Relaxed crystal structures

Ba2Cu6P5 (I4/mmm), relaxed in r2SCAN:
{"group": "I4/mmm", "cell": {"a": 3.958, "c": 29.783}, "sites": [["Ba", "4e", 0, 0, 0.1474], ["Cu", "4d", 0, 0.5, 0.25], ["Cu", "8g", 0, 0.5, 0.0453], ["P", "2a", 0, 0, 0], ["P", "4e", 0, 0, 0.2912], ["P", "4e", 0, 0, 0.4148]]}

LiCu2P2 (I4/mmm), relaxed in r2SCAN:
{"group": "I4/mmm", "cell": {"a": 3.857, "c": 9.486}, "sites": [["Li", "2a", 0, 0, 0], ["Cu", "4d", 0, 0.5, 0.25], ["P", "4e", 0, 0, 0.3871]]}
